Relaxed structures from a DFT study of interstitial Mo inside the layer in free-standing monolayer 2H-WSe2

They can include metastable forms and reference structures, such as a clean host or a free molecule. Learned potentials proposed many of the starting structures, and made any amorphous part.

A slab (MoSe72W36, charge -1, net moment 1 μB), relaxed in r2SCAN+rVV10:
109
Lattice="19.7951 0 0 -9.8975 17.143 0 0 0 19" pbc="T T F"
Se -0.006 2.327 7.555
Se -7.995 16.007 7.642
Se 8.012 16.023 7.655
Se 6.591 1.908 7.81
Se 9.897 1.907 7.805
Se 13.201 1.909 7.81
Se -1.681 4.848 7.822
Se 1.678 4.847 7.82
Se 4.952 4.761 7.805
Se 8.247 4.758 7.807
Se 11.546 4.758 7.807
Se 14.841 4.764 7.804
Se -3.304 7.649 7.796
Se 3.304 7.649 7.796
Se 6.599 7.613 7.805
Se 9.897 7.609 7.805
Se 13.195 7.614 7.805
Se 0 7.661 7.793
Se -4.935 10.466 7.796
Se -1.645 10.49 7.796
Se 1.648 10.49 7.796
Se 4.938 10.468 7.796
Se 8.248 10.46 7.807
Se 11.548 10.459 7.806
Se -6.561 13.275 7.816
Se -3.283 13.327 7.798
Se 0.002 13.336 7.796
Se 3.287 13.329 7.799
Se 6.567 13.281 7.814
Se 9.899 13.311 7.835
Se -4.894 16.179 7.807
Se -1.635 16.188 7.799
Se 1.638 16.189 7.799
Se 4.899 16.182 7.807
Se 3.272 1.9 7.858
Se 16.516 1.906 7.855
W 0.018 0.112 8.447
W 9.899 0 9.468
W -1.616 2.945 9.489
W 1.606 2.947 9.488
W 4.945 2.865 9.478
W 8.247 2.855 9.471
W 11.545 2.856 9.471
W 14.847 2.869 9.478
W 6.598 5.711 9.471
W 9.897 5.709 9.471
W 13.195 5.712 9.471
W -3.33 5.767 9.47
W 0 5.787 9.473
W 3.328 5.764 9.47
W -4.948 8.577 9.467
W -1.648 8.597 9.466
W 1.649 8.597 9.466
W 4.949 8.578 9.467
W 8.248 8.559 9.471
W 11.546 8.559 9.471
W -6.576 11.387 9.471
W -3.29 11.426 9.467
W 0.002 11.439 9.465
W 3.293 11.428 9.466
W 6.578 11.392 9.47
W 9.899 11.404 9.476
W -8.2 14.219 9.488
W 8.205 14.22 9.488
W -4.915 14.267 9.473
W -1.638 14.282 9.467
W 1.642 14.284 9.466
W 4.921 14.271 9.472
W -6.543 17.081 9.484
W -3.269 17.138 9.47
W 3.271 17.138 9.47
W 6.542 17.094 9.485
Mo 0.017 0.123 10.691
Se 3.272 1.899 11.11
Se 6.596 1.905 11.137
Se 9.897 1.904 11.135
Se 13.196 1.907 11.136
Se 16.515 1.905 11.113
Se 4.952 4.767 11.142
Se 8.248 4.758 11.135
Se 11.545 4.759 11.135
Se 14.84 4.77 11.142
Se -1.686 4.865 11.13
Se 1.684 4.864 11.131
Se 6.597 7.615 11.134
Se 9.897 7.609 11.136
Se 13.197 7.615 11.134
Se -3.303 7.654 11.139
Se 0 7.668 11.143
Se 3.304 7.653 11.139
Se -4.931 10.464 11.14
Se -1.643 10.49 11.135
Se 1.646 10.491 11.135
Se 4.934 10.466 11.139
Se 8.245 10.457 11.138
Se 11.551 10.455 11.139
Se -6.55 13.264 11.137
Se -3.277 13.323 11.139
Se 0.002 13.334 11.136
Se 3.281 13.325 11.137
Se 6.555 13.27 11.138
Se 9.899 13.305 11.129
Se -4.881 16.177 11.141
Se -1.632 16.185 11.137
Se 1.635 16.186 11.137
Se 4.885 16.18 11.141
Se -7.957 15.982 11.348
Se 7.973 15.998 11.335
Se -0.007 2.387 11.445

A slab (MoSe72W36, charge -1, net moment 3 μB), relaxed in r2SCAN+rVV10:
109
Lattice="19.7951 0 0 -9.8975 17.143 0 0 0 19" pbc="T T F"
Se -1.642 5.014 7.732
Se 14.841 5.013 7.733
Se -8.05 16.072 7.724
Se 1.453 16.072 7.723
Se 3.284 1.882 7.843
Se 6.6 1.905 7.833
Se 9.917 1.881 7.844
Se 16.498 2.177 7.808
Se 4.941 4.749 7.842
Se 8.259 4.748 7.842
Se 1.625 4.756 7.849
Se 3.307 7.611 7.833
Se 6.599 7.605 7.838
Se 9.892 7.609 7.833
Se -3.298 7.745 7.833
Se 0.026 7.695 7.829
Se 13.173 7.694 7.829
Se -4.941 10.504 7.817
Se -1.655 10.505 7.817
Se 1.649 10.475 7.828
Se 4.951 10.468 7.837
Se 8.248 10.467 7.837
Se 11.55 10.474 7.828
Se -6.54 13.286 7.826
Se -3.298 13.321 7.817
Se -0.056 13.287 7.827
Se 3.219 13.282 7.809
Se 9.98 13.28 7.81
Se 4.804 16.091 7.841
Se 8.401 16.089 7.848
Se -4.903 16.169 7.829
Se -1.694 16.169 7.829
Se -0.1 1.834 7.92
Se 13.302 1.832 7.919
Se 11.575 4.754 7.85
Se 6.599 13.352 7.869
W 15.178 0.763 9.5
Mo 17.831 0.775 9.5
W 1.635 2.837 9.499
W 4.944 2.838 9.499
W 8.256 2.837 9.5
W 11.567 2.835 9.5
W -1.671 3.311 9.5
W 14.873 3.31 9.5
W 3.29 5.712 9.5
W 6.6 5.7 9.5
W 9.91 5.71 9.5
W -0.021 5.811 9.5
W 13.219 5.812 9.5
W -3.297 5.861 9.5
W -4.967 8.644 9.5
W -1.63 8.644 9.5
W 1.673 8.595 9.5
W 4.95 8.562 9.5
W 8.249 8.561 9.5
W 11.527 8.593 9.5
W -6.58 11.408 9.5
W -3.298 11.44 9.5
W -0.016 11.409 9.5
W 3.282 11.413 9.5
W 6.6 11.415 9.5
W 9.917 11.41 9.5
W -8.153 14.244 9.499
W 1.558 14.244 9.5
W 4.827 14.185 9.5
W 8.371 14.184 9.5
W -4.914 14.262 9.499
W -1.683 14.263 9.5
W -9.546 16.861 9.499
W 2.948 16.858 9.5
W -6.552 17.077 9.499
W -3.298 17.14 9.499
W -0.046 17.077 9.5
Se -0.1 1.834 11.079
Se 13.302 1.832 11.081
Se 6.599 13.352 11.131
Se 3.284 1.882 11.156
Se 6.6 1.904 11.167
Se 9.917 1.881 11.156
Se 16.498 2.177 11.193
Se 4.941 4.748 11.157
Se 8.258 4.748 11.157
Se 1.625 4.755 11.15
Se 11.575 4.754 11.15
Se 3.307 7.61 11.167
Se 6.599 7.605 11.162
Se 9.892 7.609 11.167
Se -3.298 7.745 11.167
Se 0.027 7.695 11.171
Se 13.173 7.694 11.171
Se -4.941 10.505 11.183
Se -1.655 10.505 11.183
Se 1.649 10.475 11.172
Se 4.951 10.468 11.163
Se 8.248 10.467 11.163
Se 11.55 10.474 11.172
Se -6.54 13.286 11.173
Se -3.298 13.321 11.183
Se -0.056 13.287 11.173
Se 3.219 13.282 11.191
Se 9.98 13.28 11.189
Se 4.804 16.091 11.159
Se 8.401 16.089 11.151
Se -4.903 16.17 11.17
Se -1.694 16.169 11.171
Se -1.642 5.014 11.268
Se 14.841 5.013 11.268
Se -8.05 16.072 11.275
Se 1.453 16.073 11.277

A slab (MoSe72W36, charge -1, net moment 1 μB), relaxed in HSE06:
109
Lattice="19.7233 0 0 -9.8616 17.0809 0 0 0 19" pbc="T T F"
Se -1.637 5.022 7.744
Se 14.773 5.006 7.745
Se -8.03 16.003 7.735
Se 1.471 16.024 7.737
Se 3.267 1.868 7.845
Se 6.573 1.893 7.837
Se 9.882 1.887 7.845
Se 16.447 2.216 7.818
Se 4.911 4.724 7.845
Se 8.216 4.73 7.844
Se 11.516 4.737 7.846
Se 3.286 7.577 7.837
Se 6.568 7.567 7.837
Se 9.853 7.577 7.836
Se -3.286 7.729 7.831
Se 0.026 7.688 7.826
Se 13.119 7.67 7.832
Se 1.647 10.449 7.827
Se 4.922 10.408 7.84
Se 8.222 10.405 7.843
Se 11.504 10.438 7.827
Se -4.925 10.469 7.823
Se -1.646 10.478 7.822
Se -6.522 13.235 7.829
Se -0.039 13.244 7.825
Se 6.58 13.22 7.828
Se 9.908 13.24 7.834
Se -3.28 13.281 7.823
Se 3.253 13.254 7.838
Se -4.885 16.108 7.832
Se -1.673 16.116 7.835
Se -0.105 1.811 7.923
Se 13.251 1.83 7.921
Se 1.605 4.736 7.857
Se 4.854 16.042 7.854
Se 8.316 16.029 7.882
W 15.143 0.78 9.5
Mo 17.767 0.799 9.5
W 1.623 2.813 9.5
W 4.922 2.822 9.5
W 8.224 2.829 9.5
W 11.525 2.833 9.5
W -1.639 3.315 9.5
W 14.804 3.302 9.5
W 3.267 5.684 9.5
W 6.564 5.674 9.5
W 9.867 5.683 9.5
W -0.028 5.823 9.5
W 13.134 5.79 9.5
W -3.296 5.862 9.5
W 4.927 8.513 9.5
W 8.213 8.509 9.5
W -4.944 8.611 9.5
W -1.625 8.623 9.5
W 1.664 8.575 9.5
W 11.482 8.565 9.5
W 6.57 11.346 9.5
W -6.562 11.365 9.5
W -3.285 11.405 9.5
W -0.009 11.377 9.5
W 3.269 11.369 9.5
W 9.884 11.36 9.5
W 4.933 14.117 9.5
W 8.232 14.092 9.5
W -8.127 14.184 9.5
W -4.898 14.21 9.5
W -1.657 14.212 9.5
W 1.559 14.198 9.5
W -9.531 16.79 9.5
W 2.984 16.789 9.5
W -6.527 17.009 9.5
W -0.036 17.046 9.5
W -3.281 17.075 9.5
Se -0.105 1.811 11.078
Se 13.251 1.83 11.079
Se 1.605 4.736 11.143
Se 4.854 16.042 11.146
Se 8.316 16.029 11.119
Se 3.267 1.868 11.155
Se 6.573 1.893 11.163
Se 9.882 1.887 11.155
Se 16.447 2.215 11.182
Se 4.911 4.724 11.155
Se 8.216 4.73 11.155
Se 11.516 4.737 11.153
Se 3.286 7.577 11.163
Se 6.568 7.566 11.163
Se 9.853 7.577 11.163
Se -3.286 7.729 11.169
Se 0.026 7.689 11.174
Se 13.119 7.671 11.167
Se 1.647 10.449 11.173
Se 4.922 10.408 11.16
Se 8.222 10.405 11.157
Se 11.504 10.438 11.173
Se -4.925 10.469 11.176
Se -1.646 10.478 11.178
Se -6.522 13.235 11.171
Se -0.04 13.244 11.175
Se 6.58 13.22 11.172
Se 9.908 13.24 11.166
Se -3.28 13.281 11.176
Se 3.253 13.254 11.162
Se -4.884 16.108 11.168
Se -1.673 16.116 11.165
Se -1.637 5.022 11.257
Se 14.773 5.006 11.255
Se -8.03 16.003 11.265
Se 1.471 16.024 11.263

A slab (MoSe72W36, charge -2), relaxed in r2SCAN+rVV10:
109
Lattice="19.7951 0 0 -9.8975 17.143 0 0 0 19" pbc="T T F"
Se 7.946 16.014 7.39
Se 13.181 1.905 7.741
Se 11.518 4.75 7.749
Se 14.841 4.755 7.723
Se -3.287 7.635 7.703
Se 9.874 7.598 7.749
Se 13.183 7.61 7.712
Se -4.928 10.477 7.703
Se -1.628 10.488 7.721
Se 1.659 10.474 7.745
Se 4.939 10.453 7.749
Se 8.241 10.46 7.741
Se 11.54 10.472 7.723
Se 0.004 13.341 7.745
Se 3.28 13.321 7.726
Se 6.56 13.271 7.713
Se 1.626 16.192 7.749
Se 4.876 16.186 7.712
Se 9.859 1.905 7.791
Se 16.546 1.944 7.763
Se 8.205 4.736 7.815
Se -1.624 4.792 7.799
Se 1.67 4.787 7.843
Se 0.021 7.628 7.765
Se 3.309 7.605 7.807
Se 6.581 7.583 7.791
Se -6.559 13.339 7.798
Se -3.28 13.346 7.765
Se 9.957 13.354 7.762
Se -4.917 16.194 7.843
Se -1.657 16.204 7.806
Se 6.53 1.901 7.889
Se 0.048 2.036 7.888
Se 4.913 4.703 7.889
Se -8.113 16.166 7.89
Se 3.201 1.847 8.092
Mo 9.601 16.974 9.024
W 8.204 14.297 9.321
W 6.586 17.095 9.321
W 13.171 -0.001 9.405
W 11.542 2.855 9.422
W 14.839 2.855 9.394
W 9.888 5.708 9.431
W 13.189 5.712 9.386
W -3.328 5.761 9.386
W -4.948 8.571 9.363
W -1.651 8.597 9.392
W 1.652 8.602 9.438
W 4.954 8.588 9.448
W 8.244 8.566 9.422
W 11.542 8.564 9.386
W -6.571 11.379 9.386
W -3.278 11.413 9.392
W 0.012 11.434 9.404
W 3.3 11.433 9.41
W 6.586 11.405 9.406
W 9.893 11.422 9.394
W -1.621 14.271 9.438
W 1.655 14.283 9.41
W 4.928 14.273 9.373
W 0.018 17.138 9.447
W 8.238 2.845 9.495
W -1.645 2.941 9.509
W 6.584 5.71 9.495
W 0.017 5.784 9.486
W 3.292 5.755 9.525
W -8.174 14.245 9.508
W -4.879 14.264 9.485
W -3.268 17.114 9.525
W 4.926 2.843 9.603
W 1.586 3.097 9.71
W -6.422 16.965 9.709
W 0.977 0.565 10.71
Se 16.476 1.86 11.043
Se 14.835 4.765 11.049
Se 13.2 7.62 11.038
Se -3.319 7.654 11.047
Se -4.928 10.44 11.047
Se 11.546 10.463 11.049
Se 6.6 13.342 11.029
Se 9.85 13.336 11.044
Se 4.958 16.186 11.03
Se 8.281 16.209 10.989
Se 9.926 1.899 11.118
Se 13.205 1.904 11.071
Se 8.264 4.77 11.134
Se 11.559 4.767 11.075
Se -1.729 4.904 11.099
Se 6.609 7.645 11.118
Se 9.909 7.625 11.075
Se -0.025 7.706 11.105
Se 3.308 7.699 11.133
Se -1.64 10.481 11.063
Se 1.654 10.508 11.086
Se 4.949 10.502 11.092
Se 8.253 10.482 11.071
Se -6.515 13.192 11.098
Se -3.236 13.267 11.104
Se 0.03 13.32 11.086
Se 3.312 13.34 11.068
Se -1.576 16.157 11.132
Se 1.673 16.176 11.092
Se 6.63 1.887 11.206
Se 4.95 4.796 11.206
Se 3.263 1.882 11.308
Se 1.652 5.004 11.284
Se -4.738 16.07 11.284
Se -0.144 2.505 11.61
Se -7.801 15.764 11.606

A slab (MoSe72W36, charge -2), relaxed in r2SCAN+rVV10:
109
Lattice="19.7951 0 0 -9.8975 17.143 0 0 0 19" pbc="T T F"
Se -1.623 5.016 7.721
Se 14.823 5.016 7.722
Se -8.065 16.085 7.728
Se 1.469 16.086 7.726
Se 3.279 1.898 7.836
Se 6.6 1.913 7.835
Se 9.921 1.898 7.836
Se 16.497 2.19 7.808
Se 4.938 4.755 7.841
Se 8.26 4.755 7.841
Se 3.301 7.612 7.832
Se 6.599 7.605 7.836
Se 9.898 7.612 7.832
Se 0.017 7.713 7.821
Se 13.182 7.713 7.821
Se -4.937 10.52 7.81
Se -1.659 10.521 7.809
Se 1.646 10.483 7.828
Se 4.941 10.457 7.839
Se 8.257 10.457 7.839
Se 11.553 10.483 7.828
Se -6.55 13.297 7.827
Se -3.298 13.338 7.82
Se -0.045 13.297 7.827
Se 3.245 13.296 7.821
Se 6.6 13.293 7.84
Se 9.955 13.296 7.821
Se -4.911 16.183 7.831
Se -1.684 16.182 7.831
Se -0.093 1.834 7.917
Se 13.295 1.835 7.916
Se 1.617 4.762 7.852
Se 11.582 4.761 7.852
Se -3.297 7.735 7.853
Se 4.858 16.091 7.859
Se 8.345 16.089 7.866
W 6.6 0.006 9.5
W 15.189 0.783 9.5
Mo 17.821 0.795 9.5
W 1.628 2.835 9.5
W 4.941 2.847 9.5
W 8.259 2.847 9.5
W 11.573 2.835 9.5
W -1.647 3.318 9.5
W 14.85 3.317 9.5
W 3.286 5.716 9.5
W 6.599 5.704 9.5
W 9.914 5.715 9.5
W -3.294 5.818 9.5
W -0.029 5.842 9.5
W 13.223 5.843 9.5
W 1.666 8.598 9.5
W 4.946 8.553 9.5
W 8.253 8.553 9.5
W 11.535 8.597 9.5
W -4.972 8.668 9.5
W -1.623 8.671 9.5
W -6.574 11.416 9.5
W -0.022 11.417 9.5
W 3.272 11.418 9.5
W 6.599 11.401 9.5
W 9.927 11.417 9.5
W -3.297 11.452 9.5
W 4.904 14.161 9.5
W 8.294 14.159 9.5
W -8.162 14.255 9.5
W -4.923 14.273 9.5
W -1.671 14.273 9.5
W 1.568 14.256 9.5
W -9.577 16.858 9.5
W 2.978 16.857 9.5
W -6.561 17.103 9.5
W -0.036 17.104 9.5
Se -0.093 1.834 11.083
Se 13.295 1.835 11.084
Se 1.617 4.762 11.148
Se 11.582 4.762 11.148
Se -3.297 7.736 11.147
Se 4.858 16.091 11.141
Se 8.345 16.089 11.134
Se 3.279 1.898 11.164
Se 6.6 1.913 11.165
Se 9.921 1.898 11.164
Se 16.497 2.19 11.192
Se 4.938 4.755 11.158
Se 8.26 4.755 11.159
Se 3.301 7.612 11.168
Se 6.599 7.605 11.164
Se 9.898 7.612 11.168
Se 0.017 7.713 11.178
Se 13.182 7.713 11.179
Se -4.937 10.52 11.19
Se -1.659 10.521 11.19
Se 1.646 10.483 11.172
Se 4.941 10.457 11.161
Se 8.257 10.457 11.161
Se 11.553 10.483 11.172
Se -6.55 13.297 11.173
Se -3.298 13.338 11.179
Se -0.045 13.297 11.173
Se 3.245 13.296 11.179
Se 6.6 13.293 11.16
Se 9.955 13.296 11.178
Se -4.911 16.183 11.168
Se -1.684 16.182 11.169
Se -1.622 5.016 11.279
Se 14.823 5.016 11.278
Se -8.065 16.085 11.272
Se 1.469 16.086 11.274

A slab (MoSe72W36, charge -2, net moment 2 μB), relaxed in r2SCAN+rVV10:
109
Lattice="19.7951 0 0 -9.8975 17.143 0 0 0 19" pbc="T T F"
Se 8.572 15.776 7.426
Se 16.339 2.488 7.661
Se -8.095 16.091 7.717
Se -0.174 1.859 7.794
Se 3.284 1.888 7.817
Se 1.62 4.76 7.805
Se -1.673 4.962 7.836
Se 3.302 7.605 7.84
Se -0.007 7.691 7.839
Se 1.649 10.496 7.838
Se 6.561 13.238 7.848
Se 9.97 13.19 7.841
Se 6.633 1.901 7.889
Se 4.963 4.744 7.859
Se 8.284 4.741 7.941
Se 14.768 4.977 7.935
Se 6.62 7.585 7.892
Se -3.327 7.724 7.9
Se 4.954 10.433 7.862
Se 8.273 10.416 7.905
Se -4.949 10.505 7.91
Se -1.656 10.526 7.869
Se 11.559 10.451 7.926
Se -6.552 13.29 7.872
Se -3.279 13.349 7.879
Se 0.012 13.356 7.888
Se 3.302 13.351 7.882
Se -4.901 16.181 7.862
Se -1.614 16.206 7.909
Se 1.675 16.192 7.907
Se 9.965 1.913 7.976
Se 11.568 4.743 8.001
Se 9.917 7.588 7.956
Se 13.169 7.681 7.963
Se 13.277 1.874 8.117
Se 5.167 16.277 8.159
Mo 17.355 0.486 8.579
W -9.773 16.943 9.321
W 1.583 2.832 9.439
W 8.265 14.137 9.426
W 4.93 2.833 9.51
W -1.771 3.103 9.493
W 3.276 5.689 9.491
W 0.017 5.791 9.495
W 4.943 8.534 9.527
W -1.643 8.64 9.539
W 1.658 8.591 9.499
W 0.008 11.438 9.529
W 3.292 11.407 9.513
W 6.602 11.368 9.539
W -8.211 14.269 9.489
W -4.932 14.286 9.54
W -6.601 17.112 9.483
W 6.604 0 9.55
W 8.253 2.837 9.598
W 6.591 5.689 9.559
W 9.905 5.701 9.635
W -3.312 5.865 9.585
W 8.246 8.536 9.585
W -4.952 8.645 9.603
W 11.533 8.602 9.628
W -6.592 11.434 9.58
W 9.918 11.395 9.581
W -3.291 11.465 9.559
W 4.965 14.154 9.594
W -1.646 14.29 9.557
W 1.641 14.285 9.579
W 0.019 17.123 9.605
W 11.58 2.853 9.676
W 14.894 3.182 9.689
W 13.164 5.821 9.658
W 3.219 16.968 9.716
W 15.671 0.622 10.322
Se 8.038 16.296 10.778
Se -0.104 1.808 10.986
Se 3.218 1.894 11.124
Se 1.62 4.71 11.13
Se 6.554 1.896 11.217
Se 4.901 4.73 11.177
Se -1.592 4.94 11.215
Se 3.278 7.584 11.166
Se 6.567 7.589 11.222
Se 0.029 7.669 11.177
Se 4.933 10.434 11.189
Se 8.239 10.448 11.234
Se -1.629 10.519 11.214
Se 1.658 10.465 11.181
Se 3.274 13.24 11.225
Se -0.008 13.313 11.218
Se 6.656 13.266 11.192
Se -6.598 13.36 11.206
Se -3.297 13.359 11.226
Se 9.899 13.362 11.178
Se -8.266 16.171 11.159
Se -4.972 16.202 11.189
Se -1.673 16.185 11.232
Se 9.894 1.884 11.289
Se 13.302 1.863 11.306
Se 8.216 4.743 11.258
Se 11.548 4.772 11.327
Se 9.878 7.618 11.283
Se -3.267 7.74 11.252
Se 13.188 7.725 11.304
Se -4.931 10.542 11.256
Se 11.549 10.514 11.277
Se 1.555 16.112 11.344
Se 14.833 5.023 11.354
Se 4.76 15.875 11.531
Se 16.568 2.477 11.574

A slab (MoSe72W36, charge -2), relaxed in HSE06:
109
Lattice="19.7233 0 0 -9.8616 17.0809 0 0 0 19" pbc="T T F"
Se 7.897 15.946 7.397
Se 14.783 4.739 7.734
Se -3.279 7.607 7.715
Se 13.132 7.581 7.724
Se -4.913 10.437 7.715
Se -1.625 10.449 7.734
Se 11.496 10.432 7.734
Se 6.527 13.217 7.72
Se 3.262 13.27 7.737
Se 4.849 16.124 7.719
Se 9.82 1.898 7.803
Se 13.128 1.898 7.751
Se 16.482 1.939 7.772
Se 8.172 4.718 7.827
Se 11.473 4.733 7.759
Se -1.621 4.774 7.811
Se 0.018 7.601 7.777
Se 3.294 7.578 7.818
Se 6.554 7.555 7.803
Se 9.836 7.569 7.759
Se 1.65 10.435 7.757
Se 4.917 10.413 7.76
Se 8.208 10.419 7.751
Se -6.537 13.29 7.81
Se -3.269 13.295 7.777
Se 0 13.292 7.757
Se 9.921 13.303 7.772
Se -1.652 16.144 7.818
Se 1.615 16.133 7.76
Se 6.504 1.893 7.901
Se 0.049 2.035 7.905
Se 4.892 4.686 7.901
Se 1.661 4.773 7.858
Se -8.075 16.106 7.905
Se -4.898 16.133 7.858
Se 3.185 1.839 8.113
Mo 9.559 16.906 9.011
W 8.165 14.235 9.323
W 6.549 17.034 9.323
W 13.119 -0.001 9.412
W 11.496 2.845 9.429
W 14.78 2.844 9.4
W 9.85 5.686 9.439
W 13.137 5.69 9.394
W 16.405 5.74 9.395
W 8.212 8.533 9.429
W 11.497 8.531 9.394
W 14.79 8.539 9.373
W -1.649 8.565 9.401
W 1.643 8.571 9.447
W 13.173 11.337 9.394
W -3.269 11.37 9.401
W 0.009 11.392 9.413
W 3.285 11.39 9.418
W 6.559 11.362 9.412
W 9.853 11.378 9.4
W -1.617 14.218 9.447
W 1.645 14.23 9.418
W 4.905 14.219 9.379
W 8.206 2.834 9.503
W -1.649 2.931 9.515
W 3.279 5.738 9.535
W 6.558 5.689 9.503
W 0.012 5.768 9.495
W 4.934 8.556 9.456
W -8.148 14.187 9.515
W -4.861 14.207 9.495
W -3.253 17.051 9.535
W 0.015 17.075 9.456
W 4.91 2.835 9.613
W 1.578 3.093 9.718
W -6.394 16.9 9.718
W 0.968 0.559 10.679
Se 16.409 1.849 11.045
Se 13.149 7.591 11.043
Se 6.572 13.292 11.031
Se 9.806 13.286 11.045
Se 4.936 16.126 11.031
Se 8.245 16.147 10.975
Se 9.889 1.891 11.122
Se 13.154 1.897 11.074
Se 11.514 4.749 11.079
Se 14.778 4.747 11.053
Se 8.232 4.752 11.138
Se -1.727 4.884 11.104
Se -3.31 7.625 11.052
Se 6.583 7.618 11.122
Se 9.87 7.596 11.079
Se -0.029 7.68 11.111
Se 3.294 7.674 11.138
Se -4.913 10.401 11.052
Se -1.637 10.442 11.068
Se 8.22 10.442 11.074
Se 11.5 10.424 11.053
Se 1.645 10.47 11.091
Se 4.929 10.464 11.096
Se -6.496 13.143 11.104
Se -3.225 13.216 11.111
Se 0.028 13.27 11.091
Se 3.297 13.29 11.072
Se -1.569 16.096 11.138
Se 1.665 16.117 11.096
Se 6.607 1.879 11.212
Se 4.931 4.782 11.212
Se 3.253 1.878 11.305
Se 1.641 4.994 11.29
Se -4.716 16.004 11.29
Se -0.146 2.493 11.603
Se -7.776 15.708 11.602

A slab (MoSe72W36, charge -2), relaxed in HSE06:
109
Lattice="19.7233 0 0 -9.8616 17.0809 0 0 0 19" pbc="T T F"
Se -1.621 5.005 7.732
Se 14.769 5.004 7.732
Se -8.03 16.01 7.736
Se 1.457 16.015 7.735
Se 3.266 1.881 7.841
Se 6.575 1.897 7.839
Se 9.885 1.883 7.841
Se 16.439 2.19 7.825
Se 4.917 4.728 7.845
Se 8.228 4.729 7.845
Se 3.286 7.575 7.836
Se 6.573 7.567 7.839
Se 9.862 7.575 7.836
Se 0.017 7.686 7.823
Se 13.131 7.683 7.824
Se 1.639 10.439 7.831
Se 4.92 10.407 7.843
Se 8.227 10.406 7.843
Se 11.51 10.438 7.83
Se -4.921 10.475 7.816
Se -1.653 10.478 7.815
Se -6.524 13.239 7.829
Se -0.048 13.241 7.829
Se 3.234 13.239 7.828
Se 6.576 13.225 7.84
Se 9.917 13.237 7.828
Se -3.286 13.282 7.824
Se -4.892 16.114 7.834
Se -1.681 16.114 7.833
Se -0.095 1.809 7.923
Se 13.251 1.814 7.922
Se 1.606 4.737 7.858
Se 11.539 4.736 7.855
Se -3.285 7.711 7.851
Se 4.837 16.019 7.87
Se 8.315 16.02 7.882
W 15.134 0.778 9.499
Mo 17.761 0.792 9.5
W 1.618 2.812 9.5
W 4.921 2.827 9.5
W 8.229 2.828 9.5
W 11.533 2.815 9.5
W -1.63 3.304 9.5
W 14.788 3.303 9.5
W 3.27 5.686 9.5
W 6.573 5.673 9.5
W 9.877 5.684 9.5
W -3.286 5.813 9.5
W -0.031 5.827 9.5
W 13.169 5.821 9.5
W 4.927 8.511 9.5
W 8.221 8.51 9.5
W -4.952 8.628 9.5
W -1.619 8.633 9.5
W 1.659 8.563 9.5
W 11.491 8.561 9.5
W 6.574 11.344 9.5
W -6.553 11.368 9.5
W -3.287 11.405 9.5
W -0.021 11.37 9.5
W 3.258 11.366 9.5
W 9.891 11.363 9.5
W 4.894 14.093 9.5
W 8.256 14.09 9.5
W -8.128 14.187 9.5
W -4.905 14.213 9.5
W -1.666 14.213 9.5
W 1.556 14.19 9.5
W -9.54 16.79 9.5
W 2.967 16.789 9.5
W -6.531 17.03 9.5
W -0.044 17.035 9.5
W -3.286 17.076 9.5
Se -0.096 1.809 11.077
Se 13.252 1.814 11.077
Se 1.606 4.737 11.143
Se 11.539 4.736 11.145
Se -3.285 7.711 11.149
Se 4.838 16.019 11.129
Se 8.315 16.021 11.119
Se 3.265 1.881 11.159
Se 6.575 1.897 11.161
Se 9.885 1.883 11.159
Se 16.439 2.19 11.175
Se 4.917 4.728 11.155
Se 8.228 4.729 11.155
Se 3.286 7.575 11.164
Se 6.573 7.567 11.161
Se 9.862 7.575 11.164
Se 0.017 7.686 11.177
Se 13.131 7.682 11.176
Se 1.639 10.44 11.17
Se 4.92 10.407 11.157
Se 8.227 10.406 11.157
Se 11.51 10.437 11.17
Se -4.921 10.475 11.184
Se -1.653 10.478 11.185
Se -6.524 13.239 11.171
Se -0.048 13.241 11.171
Se 3.234 13.24 11.172
Se 6.576 13.225 11.16
Se 9.917 13.238 11.173
Se -3.286 13.282 11.176
Se -4.892 16.114 11.166
Se -1.681 16.115 11.167
Se -1.621 5.005 11.268
Se 14.769 5.004 11.268
Se -8.03 16.01 11.265
Se 1.458 16.015 11.265
